Cr2NiCN (Cmc21)

This crystal was built from Cr3CN (Cmcm; itself a constructed crystal) by replacing 33.3% of the Cr by Ni in an ordered pattern.

We optimised the atoms and lattice with plane-wave PBEsol in VASP, keeping the symmetry. For comparison we relaxed it with the machine-learned potential SevenNet-0.

Computing times, on virtual CPUs of a shared Intel Xeon server
Method | k-points | One run
PBEsol (VASP) | 12×12×5 | not given
SevenNet-0 | n/a | under 1 s on 1 CPU
PBEsol+DMFT (w2dynamics) | 14×14×6 | 11 min on 16 CPUs
One run is the wall time to compute the 10-atom cell from scratch, at fixed geometry with those k-points, plus any analysis of its bands, orbitals and charges, which differs between methods. DMFT's k-points and times are for primitive cells, which can have fewer atoms, and one run covers its bands and all the iterations of its loop.

The properties listed below are for a state with no moment on Cr or Ni. The formation energy's elemental references include diamond-cubic C. Optical values are for the mean permittivity over polarisations, from direct transitions, broadened by 0.1 eV or more, and lack excitons, local fields and phonons. They have a k-mesh of their own (16×16×8), which can leave them a few per cent off. Free electrons have Gaussian fillings of 0.2 eV here, and an assumed damping of 0.1 eV. In tests on known metals, the reflectance of orange or red light was typically 5 points off, but up to 30 in coloured ones such as copper and gold. In tests on known crystals, the index and extinction at 193 nm were typically 0.1 off, and at times 0.6. The density of states is a broadened average over interpolated bands, and can be 20% or more from the value at the Fermi level itself.

{"space_group": "Cmc21 (No. 36)", "abc_angstrom": [2.778, 9.137, 6.738], "angles": [90, 90, 90], "sites": [["C", "4a", 0, 0.2519, 0.2491], ["N", "4a", 0, 0.0051, 0.0066], ["Cr", "4a", 0, 0.0993, 0.7521], ["Ni", "4a", 0, 0.6488, 0.4264], ["Cr", "4a", 0, 0.6447, 0.0659]]}

Property | Method and value
Formation energy (eV/atom) | PBEsol gives −0.180, SevenNet-0 gives −0.221
Volume per atom (Å³) | PBEsol gives 8.55, SevenNet-0 gives 8.88
Reflectance at 589 nm (%) | PBEsol gives 56.2
Refractive index at 589 nm | PBEsol gives 3.66
Extinction coefficient at 193 nm | PBEsol gives 2.30
Bulk modulus (GPa) | SevenNet-0 gives 228
Density of states within 0.4 eV of E_F (states/eV per atom) | PBEsol gives 0.76

It has no band gap in PBEsol, and the states at the Fermi level are mainly Cr d and Ni d. Dynamical mean-field theory (PBEsol+DMFT in w2dynamics; U = 5.7 eV and J = 0.7 eV on Cr d; U = 8.9 eV and J = 0.93 eV on Ni d; a static U of 6 eV on N p) describes the paramagnet at 600 K. Such results depend on U and J, and some true Mott insulators stay metals. The paramagnet is a Fermi liquid. It has a mass enhancement of 1.4 and no large unscreened d moment.

At 0 K, SevenNet-0 finds no imaginary vibration in a supercell of 80 atoms.